Relaxed point defects in Sc4Bi3Te (Cmmm)

Each is one defect in a periodic cell, named by the atoms that it adds and removes. Nearby atoms may have rearranged, and its site needn't be the most stable one. Unless it was free, the lattice is the bulk crystal's, which may come from another functional.

One interstitial Ne atom (Bi24NeSc32Te8), relaxed in r2SCAN with the lattice free:
65
Lattice="-8.4902 0 -8.506 16.9804 0 0 0 -11.9859 0" pbc="T T T"
Bi -6.356 -8.994 -8.497
Bi -2.103 -8.994 -8.497
Bi 2.134 -8.994 -8.49
Bi 6.388 -8.994 -8.49
Bi 2.129 -2.99 -8.474
Bi 6.392 -2.99 -8.474
Sc -6.328 -0.006 -8.499
Sc -2.13 -0.006 -8.499
Sc 2.162 -0.006 -8.489
Sc 6.36 -0.006 -8.489
Sc 2.094 -5.983 -8.423
Sc 6.428 -5.983 -8.423
Te -4.229 -5.896 -6.61
Sc -4.229 -9.065 -6.429
Sc 0.037 -9.007 -6.372
Sc 4.261 -9.016 -6.363
Sc 8.485 -9.007 -6.372
Bi -0.004 -6.01 -6.369
Bi 8.526 -6.01 -6.369
Sc -4.229 -2.972 -6.405
Sc 0.009 -3.019 -6.364
Sc 4.261 -2.983 -6.351
Sc 8.512 -3.019 -6.364
Bi -4.229 -0.015 -6.361
Te 0.023 -0.022 -6.372
Bi 4.261 -0.007 -6.365
Te 8.499 -0.022 -6.372
Te 4.261 -5.998 -6.333
Bi -2.024 -9.085 -4.241
Bi 10.545 -9.085 -4.241
Bi 2.147 -9.003 -4.241
Bi 6.375 -9.003 -4.241
Ne -4.229 -7.276 -4.241
Sc -1.981 -5.973 -4.241
Sc 2.115 -6.002 -4.241
Sc 6.407 -6.002 -4.241
Sc 10.503 -5.973 -4.241
Bi -2.124 -3.025 -4.241
Bi 2.131 -3.005 -4.241
Bi 6.39 -3.005 -4.241
Bi 10.646 -3.025 -4.241
Sc -2.104 -0.053 -4.241
Sc 10.625 -0.053 -4.241
Sc 2.165 -0.014 -4.241
Sc 6.357 -0.014 -4.241
Sc 12.751 -9.065 -2.052
Sc 0.037 -9.007 -2.11
Sc 4.261 -9.016 -2.119
Sc 8.485 -9.007 -2.11
Bi -0.004 -6.01 -2.113
Te 4.261 -5.998 -2.149
Bi 8.526 -6.01 -2.113
Sc 0.009 -3.019 -2.118
Sc 4.261 -2.983 -2.131
Sc 8.512 -3.019 -2.118
Sc 12.751 -2.972 -2.077
Te 0.023 -0.022 -2.109
Bi 4.261 -0.007 -2.116
Te 8.499 -0.022 -2.109
Bi 12.751 -0.015 -2.121
Te 12.751 -5.896 -1.872
Sc 2.094 -5.983 -0.058
Sc 6.428 -5.983 -0.058
Bi 2.129 -2.99 -0.008
Bi 6.392 -2.99 -0.008
